Relaxed structures from a DFT study of SiH3Cl adsorbed on Si-terminated tetragonal MoSi2(112) precovered with 19.4 Mo per nm²

They can include metastable forms and reference structures, such as a clean host or a free molecule. Learned potentials proposed many of the starting structures, and made any amorphous part.

A slab (ClH3Mo48Si61), relaxed in rev-vdW-DF2 with the first 48 atoms held:
113
Lattice="12.8556 0 0 -3.222 9.6417 0 0 0 30" pbc="T T F"
Si 3.178 3.18 6
Si 9.606 3.18 6
Si -0.039 6.394 6
Si 6.389 6.394 6
Si 3.172 9.608 6
Si 9.6 9.608 6
Si 5.609 2.397 6.673
Si 12.036 2.397 6.673
Si 2.392 5.611 6.673
Si 8.82 5.611 6.673
Si -0.825 8.825 6.673
Si 5.603 8.825 6.673
Mo 1.581 1.583 7.321
Mo 8.009 1.583 7.321
Mo 4.793 4.797 7.321
Mo 11.22 4.797 7.321
Mo 1.576 8.011 7.321
Mo 8.004 8.011 7.321
Si 3.982 0.769 7.968
Si 10.41 0.769 7.968
Si 0.765 3.983 7.968
Si 7.193 3.983 7.968
Si 3.977 7.197 7.968
Si 10.404 7.197 7.968
Si 3.196 3.199 8.641
Si 9.624 3.199 8.641
Si -0.02 6.413 8.641
Si 6.407 6.413 8.641
Si 3.191 9.627 8.641
Si 9.619 9.627 8.641
Mo 5.597 2.385 9.289
Mo 12.024 2.385 9.289
Mo 2.38 5.599 9.289
Mo 8.808 5.599 9.289
Mo -0.836 8.813 9.289
Mo 5.591 8.813 9.289
Si 1.57 1.571 9.937
Si 7.997 1.571 9.937
Si 4.781 4.785 9.937
Si 11.209 4.785 9.937
Si 1.564 7.999 9.937
Si 7.992 7.999 9.937
Si 4 0.787 10.609
Si 10.428 0.787 10.609
Si 0.784 4.001 10.609
Si 7.212 4.001 10.609
Si 3.995 7.215 10.609
Si 10.423 7.215 10.609
Mo 3.19 3.184 11.275
Mo 9.61 3.187 11.267
Mo -0.034 6.405 11.274
Mo 6.396 6.397 11.261
Mo 3.178 9.61 11.266
Mo 9.611 9.626 11.277
Si 5.603 2.377 11.905
Si 12.013 2.388 11.937
Si 8.807 5.598 11.913
Si -0.844 8.814 11.929
Si 5.58 8.801 11.915
Si 2.365 5.579 11.959
Si 8.012 8.018 12.539
Si 1.576 1.606 12.598
Si 8.025 1.568 12.558
Si 4.803 4.787 12.562
Si 11.222 4.816 12.55
Si 1.593 8.024 12.56
Mo 3.998 0.804 13.215
Mo 10.433 0.782 13.215
Mo 0.773 4.003 13.232
Mo 7.241 3.995 13.208
Mo 4 7.193 13.24
Mo 10.405 7.239 13.227
Si 6.383 6.41 13.907
Si 12.828 0.029 13.97
Si 3.183 3.209 13.96
Si 9.594 3.168 13.975
Si -0.008 6.418 13.979
Si 3.2 9.592 13.995
Si 5.774 2.397 14.528
Si 8.802 5.67 14.631
Si 5.599 8.83 14.555
Si -0.774 8.871 14.614
Si 11.991 2.528 14.684
Si 2.363 5.599 14.751
Mo 8.068 1.514 15.121
Mo 4.934 4.736 15.131
Mo 11.175 4.923 15.088
Mo 1.605 8.038 15.124
Mo 8.01 8.056 15.107
Mo 1.507 1.709 15.248
Mo 3.984 1.165 15.9
Mo 10.572 0.726 16.052
Mo 7.455 3.924 16.05
Mo 4.148 7.087 16.065
Mo -2.45 7.356 16.069
Mo 0.76 4.12 16.181
Mo 6.98 6.306 16.555
Mo 0.178 0.044 16.732
Mo 10.169 3.072 16.741
Mo 3.194 3.943 16.701
Mo -0.079 6.449 16.762
Mo 2.966 9.445 17.007
Mo 5.744 2.449 17.144
Mo 5.737 8.77 17.121
Mo -0.241 8.88 17.1
Mo 9.448 5.468 17.281
Mo -0.359 2.246 17.459
Mo 2.226 6.832 17.529
Si 8.177 1.559 17.667
H 9.308 2.645 18.388
H 2.541 8.422 18.538
H 8.749 0.252 18.623
Cl 4.375 3.587 18.832

A slab (ClH3Mo48Si61), relaxed in rev-vdW-DF2 with the first 48 atoms held:
113
Lattice="12.8556 0 0 -3.222 9.6417 0 0 0 30" pbc="T T F"
Si 3.178 3.18 6
Si 9.606 3.18 6
Si -0.039 6.394 6
Si 6.389 6.394 6
Si 3.172 9.608 6
Si 9.6 9.608 6
Si 5.609 2.397 6.673
Si 12.036 2.397 6.673
Si 2.392 5.611 6.673
Si 8.82 5.611 6.673
Si -0.825 8.825 6.673
Si 5.603 8.825 6.673
Mo 1.581 1.583 7.321
Mo 8.009 1.583 7.321
Mo 4.793 4.797 7.321
Mo 11.22 4.797 7.321
Mo 1.576 8.011 7.321
Mo 8.004 8.011 7.321
Si 3.982 0.769 7.968
Si 10.41 0.769 7.968
Si 0.765 3.983 7.968
Si 7.193 3.983 7.968
Si 3.977 7.197 7.968
Si 10.404 7.197 7.968
Si 3.196 3.199 8.641
Si 9.624 3.199 8.641
Si -0.02 6.413 8.641
Si 6.407 6.413 8.641
Si 3.191 9.627 8.641
Si 9.619 9.627 8.641
Mo 5.597 2.385 9.289
Mo 12.024 2.385 9.289
Mo 2.38 5.599 9.289
Mo 8.808 5.599 9.289
Mo -0.836 8.813 9.289
Mo 5.591 8.813 9.289
Si 1.57 1.571 9.937
Si 7.997 1.571 9.937
Si 4.781 4.785 9.937
Si 11.209 4.785 9.937
Si 1.564 7.999 9.937
Si 7.992 7.999 9.937
Si 4 0.787 10.609
Si 10.428 0.787 10.609
Si 0.784 4.001 10.609
Si 7.212 4.001 10.609
Si 3.995 7.215 10.609
Si 10.423 7.215 10.609
Mo 3.187 3.187 11.275
Mo 9.613 3.19 11.277
Mo -0.024 6.405 11.295
Mo 6.392 6.401 11.253
Mo 3.179 9.602 11.272
Mo 9.609 9.63 11.267
Si 5.598 2.372 11.895
Si 12.018 2.396 11.936
Si 2.374 5.59 11.946
Si 8.805 5.598 11.913
Si -0.839 8.813 11.93
Si 5.582 8.802 11.911
Si 8.012 8.02 12.509
Si 1.582 1.61 12.577
Si 8.017 1.563 12.576
Si 4.809 4.784 12.57
Si 11.222 4.817 12.583
Si 1.59 8.022 12.59
Mo 4.003 0.794 13.211
Mo 10.422 0.8 13.208
Mo 0.787 4.025 13.248
Mo 7.227 3.984 13.173
Mo 4 7.185 13.241
Mo 10.413 7.236 13.22
Si 12.837 0.022 13.901
Si 6.398 6.41 13.904
Si 3.185 9.574 13.934
Si 3.216 3.214 13.972
Si 9.579 3.18 13.97
Si -0.025 6.422 13.997
Si 5.765 2.386 14.495
Si 8.799 5.69 14.555
Si 5.583 8.782 14.564
Si -0.861 8.857 14.641
Si 11.999 2.538 14.694
Si 2.508 5.653 14.741
Mo 8.013 8.102 15.049
Mo 8.028 1.446 15.19
Mo 1.528 1.673 15.174
Mo 5.021 4.733 15.163
Mo 11.161 4.901 15.152
Mo 1.558 8.116 15.217
Mo 3.954 1.223 15.932
Mo 10.513 0.767 15.965
Mo 7.567 3.939 16.003
Mo 0.858 4.098 16.087
Mo 4.296 7.082 16.146
Mo 10.264 7.242 16.205
Mo 0.232 0.001 16.631
Mo 7.24 6.311 16.622
Mo 3.203 3.912 16.697
Mo 3.184 9.463 16.691
Mo 10.011 3.099 16.783
Mo -0.145 6.445 16.804
Mo 5.815 2.325 17.032
Mo -0.372 8.886 17.119
Mo 5.779 8.879 17.177
Mo 2.175 6.329 17.329
Mo -0.388 2.192 17.372
Mo 9.455 5.443 17.59
H 8.376 3.323 17.673
Si 10.396 1.962 18.925
H 11.993 1.774 19.218
Cl 6.485 9.335 19.469
H 9.971 2.343 20.309

A slab (ClH3Mo48Si61), relaxed in rev-vdW-DF2 with the first 48 atoms held:
113
Lattice="12.8556 0 0 -3.222 9.6417 0 0 0 30" pbc="T T F"
Si 3.178 3.18 6
Si 9.606 3.18 6
Si -0.039 6.394 6
Si 6.389 6.394 6
Si 3.172 9.608 6
Si 9.6 9.608 6
Si 5.609 2.397 6.673
Si 12.036 2.397 6.673
Si 2.392 5.611 6.673
Si 8.82 5.611 6.673
Si -0.825 8.825 6.673
Si 5.603 8.825 6.673
Mo 1.581 1.583 7.321
Mo 8.009 1.583 7.321
Mo 4.793 4.797 7.321
Mo 11.22 4.797 7.321
Mo 1.576 8.011 7.321
Mo 8.004 8.011 7.321
Si 3.982 0.769 7.968
Si 10.41 0.769 7.968
Si 0.765 3.983 7.968
Si 7.193 3.983 7.968
Si 3.977 7.197 7.968
Si 10.404 7.197 7.968
Si 3.196 3.199 8.641
Si 9.624 3.199 8.641
Si -0.02 6.413 8.641
Si 6.407 6.413 8.641
Si 3.191 9.627 8.641
Si 9.619 9.627 8.641
Mo 5.597 2.385 9.289
Mo 12.024 2.385 9.289
Mo 2.38 5.599 9.289
Mo 8.808 5.599 9.289
Mo -0.836 8.813 9.289
Mo 5.591 8.813 9.289
Si 1.57 1.571 9.937
Si 7.997 1.571 9.937
Si 4.781 4.785 9.937
Si 11.209 4.785 9.937
Si 1.564 7.999 9.937
Si 7.992 7.999 9.937
Si 4 0.787 10.609
Si 10.428 0.787 10.609
Si 0.784 4.001 10.609
Si 7.212 4.001 10.609
Si 3.995 7.215 10.609
Si 10.423 7.215 10.609
Mo 3.184 3.183 11.274
Mo 9.611 3.188 11.272
Mo -0.025 6.406 11.296
Mo 6.391 6.402 11.259
Mo 3.185 9.602 11.279
Mo 9.606 9.626 11.273
Si 5.602 2.372 11.889
Si 12.014 2.392 11.935
Si 2.371 5.587 11.94
Si 8.804 5.607 11.908
Si -0.834 8.814 11.931
Si 5.583 8.8 11.912
Si 8.012 8.026 12.522
Si 1.579 1.607 12.589
Si 8.025 1.567 12.576
Si 4.803 4.777 12.563
Si 11.22 4.815 12.564
Si 1.596 8.024 12.589
Mo 4.015 0.79 13.21
Mo 10.425 0.805 13.229
Mo 0.774 4.02 13.245
Mo 7.228 3.998 13.166
Mo 3.998 7.183 13.236
Mo 10.413 7.242 13.225
Si -0.001 0.003 13.92
Si 3.186 3.189 13.945
Si 6.388 6.395 13.932
Si 9.567 3.179 13.957
Si -0.019 6.436 13.999
Si 3.205 9.564 13.951
Si 5.8 2.361 14.475
Si 8.793 5.713 14.566
Si 5.599 8.78 14.553
Si -0.806 8.856 14.631
Si 11.971 2.469 14.688
Si 2.465 5.604 14.698
Mo 11.142 4.916 15.121
Mo 8.008 8.122 15.075
Mo 8.055 1.433 15.241
Mo 1.501 1.659 15.215
Mo 4.981 4.675 15.155
Mo 1.626 8.061 15.233
Mo 3.954 1.356 15.937
Mo 7.593 3.933 15.965
Mo 10.476 0.753 16.072
Mo 0.773 4.125 16.089
Mo 4.295 6.983 16.084
Mo 10.287 7.254 16.186
Mo 10.148 3.147 16.647
Mo 7.237 6.274 16.629
Mo 0.145 0.015 16.701
Mo 3.135 3.953 16.715
Mo -0.175 6.503 16.824
Mo 3.087 9.549 16.762
Mo 5.859 2.42 17.029
Mo 5.453 8.824 17.098
Mo -0.411 8.961 17.076
Mo 2.158 6.327 17.324
Mo -0.343 2.249 17.363
Mo 9.451 5.423 17.561
H 8.803 8.455 19.698
Cl 9.655 5.657 20.055
H -1.607 8.117 20.061
Si 9.867 7.756 20.456
H 9.66 7.811 21.931
